Relaxed structures: Fm-3m NaCl(100) on Fm-3m RbF(100)

1 cell of NaCl(100) on 1 of RbF(100), with [01-1] along [011]; the film is strained by +0.7% and +0.7% in the plane and +0.0% along its normal. The learned potential PET-MAD placed the film on the substrate, for up to three pairs of terminations. DFT then relaxed up to 6 Å on each side of the interface, with the rest of the substrate held and the rest of the film rigid, and the same atoms of each slab alone.

The interface (7 Cl, 7 F, 7 Na and 7 Rb atoms), relaxed in r2SCAN+rVV10:
28
Lattice="3.9514 0 0 0 3.9514 0 0 0 50.4" pbc="T T F"
Rb 0 0.001 6.996
F 1.975 1.975 7.049
F 0.001 0.005 9.77
Rb 1.985 1.984 9.801
Rb 0 0 12.596
F 1.976 1.976 12.596
F 0 0 15.39
Rb 1.976 1.976 15.39
Rb 0 0 18.184
F 1.976 1.976 18.184
F 0.038 3.943 20.939
Rb 2.014 1.968 21.018
Rb 0.046 3.949 23.716
F 2.024 1.974 23.917
Na 2.023 1.979 26.579
Cl 0.047 0.004 26.76
Cl 2.02 1.988 29.445
Na 0.044 0.013 29.51
Cl 0.044 0.011 32.255
Na 2.02 1.986 32.255
Na 0.044 0.011 35.03
Cl 2.02 1.986 35.03
Cl 0.044 0.011 37.805
Na 2.02 1.986 37.805
Na 0.055 0.015 40.599
Cl 2.022 1.985 40.568
Na 2.023 1.985 43.302
Cl 0.046 0.008 43.406

The strained slab of Fm-3m NaCl(100) alone (7 Cl and 7 Na atoms), relaxed in r2SCAN+rVV10:
14
Lattice="3.9514 0 0 0 3.9514 0 0 0 30.24" pbc="T T F"
Cl 0.046 0.003 6.748
Na 2.023 1.979 6.853
Na 0.044 0.003 9.544
Cl 2.019 1.979 9.58
Cl 0.044 0.009 12.341
Na 2.02 1.985 12.341
Na 0.044 0.009 15.116
Cl 2.02 1.985 15.116
Cl 0.044 0.009 17.891
Na 2.02 1.985 17.891
Na 0.056 0.014 20.684
Cl 2.022 1.984 20.653
Na 2.023 1.984 23.387
Cl 0.047 0.006 23.492
